Relaxed point defects in GaAlCu2Te4 (Pmn21)

Each is one defect in a periodic cell, named by the atoms that it adds and removes. Nearby atoms may have rearranged, and its site needn't be the most stable one. Unless it was free, the lattice is the bulk crystal's, which may come from another functional.

One interstitial H atom (Al6Cu12Ga6HTe24, charge -1), loosely relaxed in r2SCAN+rVV10:
49
Lattice="0 7.3339 -6.9872 8.4165 0 -6.9872 -8.4165 -7.3339 -6.9872" pbc="T T T"
Te -0.039 1.365 -18.249
Al 0.009 -1.12 -17.456
Cu 2.1 2.44 -17.393
Te -4.179 -1.427 -14.85
Te -0.016 -1.274 -14.823
Te 2.061 2.497 -14.839
Ga -0.124 1.212 -13.998
Al 4.196 1.199 -13.974
Cu -2.065 -2.532 -13.937
Cu 2.112 -2.3 -13.92
Cu 6.317 4.899 -13.913
Ga 0.486 -6.322 -13.835
Al -4.773 0.932 -13.807
H -6.275 0.318 -13.298
Te -6.314 -2.4 -11.466
Te -4.206 -6.027 -11.364
Te -2.125 -2.485 -11.364
Te 2.114 -2.481 -11.37
Te 2.118 4.849 -11.381
Te 6.337 4.846 -11.36
Te 0.018 1.289 -11.34
Te 4.246 1.317 -11.336
Te -4.17 1.381 -11.272
Cu -6.311 -4.814 -10.579
Al -0.012 -1.172 -10.479
Ga 4.223 -1.151 -10.467
Ga -4.221 -1.098 -10.478
Cu 2.119 2.431 -10.474
Ga 4.224 6.183 -10.469
Cu 6.334 2.449 -10.366
Cu -2.036 2.483 -10.43
Cu -2.156 -4.863 -10.335
Te -6.305 -4.634 -8.038
Te 2.113 2.369 -7.917
Te -2.096 2.498 -7.878
Te 0.016 5.965 -7.869
Te -2.339 -4.984 -7.794
Te -0.047 -1.38 -7.845
Te -4.18 -1.262 -7.833
Te 4.218 -1.323 -7.83
Te 6.466 2.376 -7.817
Cu 2.111 4.771 -7.07
Cu -2.154 -2.562 -6.98
Cu 2.097 -2.419 -6.952
Ga -0.011 1.1 -6.998
Al 4.304 1.167 -7.012
Te -2.082 -2.467 -4.406
Te 0 1.314 -4.367
Al 0.017 -1.146 -3.498

One interstitial H atom (Al12Cu24Ga12HTe48, charge +1), relaxed in r2SCAN+rVV10:
97
Lattice="8.4165 7.3339 -6.9872 -8.4165 7.3339 -6.9872 0 14.6678 6.9872" pbc="T T T"
Te -2.129 12.128 -11.397
Te 2.107 12.141 -11.398
Te -0.103 15.901 -11.389
Al -0.018 13.384 -10.461
Al -0.002 20.834 -10.482
Te -2.099 9.841 -7.898
Te 2.101 9.836 -7.892
Te -6.311 9.859 -7.891
Te 6.292 9.865 -7.916
Te -2.106 17.192 -7.85
Te 2.1 17.176 -7.882
Te -0.004 20.712 -7.856
Te -4.211 13.374 -7.842
Te -0.002 13.355 -7.837
Te 4.2 13.37 -7.841
Al -4.201 8.509 -7.035
Ga 0.001 8.496 -6.998
Al 4.207 8.507 -7.014
Cu -6.322 12.264 -6.951
Cu 6.316 12.26 -6.96
Al -4.222 15.848 -6.995
Ga -0.007 15.833 -6.984
Al 4.218 15.846 -7.001
Ga -0.003 23.181 -6.992
Cu -2.117 12.237 -6.947
Cu 2.107 12.23 -6.941
Cu -2.109 19.608 -6.938
Cu 2.099 19.594 -6.95
H -6.631 8.586 -4.464
Te -2.099 4.817 -4.413
Te 2.099 4.824 -4.404
Te -4.14 8.603 -4.378
Te 0.024 8.62 -4.363
Te 4.264 8.612 -4.377
Te 2.11 12.146 -4.393
Te -6.322 12.162 -4.4
Te -2.107 12.162 -4.398
Te 6.31 12.199 -4.411
Te -4.221 15.948 -4.366
Te -0.003 15.948 -4.354
Te 4.201 15.963 -4.373
Te -2.109 19.485 -4.392
Te 2.098 19.488 -4.401
Te -4.223 23.285 -4.371
Te -0.007 23.279 -4.357
Te 4.201 23.291 -4.374
Ga -4.197 6.116 -3.485
Ga 4.197 6.148 -3.488
Al 0 6.153 -3.512
Cu 2.144 9.743 -3.463
Ga -4.205 13.492 -3.484
Al 0.006 13.476 -3.503
Ga 4.193 13.505 -3.49
Cu -6.317 17.089 -3.461
Cu -2.115 17.078 -3.465
Cu 2.098 17.089 -3.463
Cu 6.309 17.084 -3.465
Ga -4.213 20.819 -3.51
Al -0.004 20.812 -3.508
Ga 4.202 20.826 -3.505
Cu -2.116 24.396 -3.463
Cu 2.096 24.404 -3.458
Cu -6.259 9.746 -3.449
Cu -2.048 9.791 -3.431
Cu 6.258 9.863 -3.393
Te -0.004 6.048 -0.882
Te 2.104 9.842 -0.915
Te -2.103 9.853 -0.894
Te -4.214 13.379 -0.855
Te -0.002 13.37 -0.874
Te 4.201 13.378 -0.859
Te -6.318 17.176 -0.912
Te -2.106 17.175 -0.913
Te 2.099 17.18 -0.912
Te 6.31 17.172 -0.914
Te -4.215 20.704 -0.87
Te -0.005 20.702 -0.876
Te 4.202 20.706 -0.866
Ga -0.018 1.171 -0.133
Ga 0.002 8.512 -0.01
Cu 2.101 12.243 0.029
Cu -2.107 12.263 0.04
Ga -0.001 15.842 -0.015
Al -4.21 15.856 -0.017
Al 4.203 15.854 -0.017
Cu -6.317 19.574 0.021
Cu -2.109 19.576 0.022
Cu 2.098 19.578 0.031
Cu 6.304 19.57 0.022
Te 0.001 8.626 2.625
Te 2.104 12.148 2.578
Te -2.114 12.152 2.588
Te -0.005 15.95 2.622
Al -0.002 13.474 3.454
Cu -2.111 17.083 3.507
Cu 2.094 17.086 3.521
Te -0.007 13.349 6.093
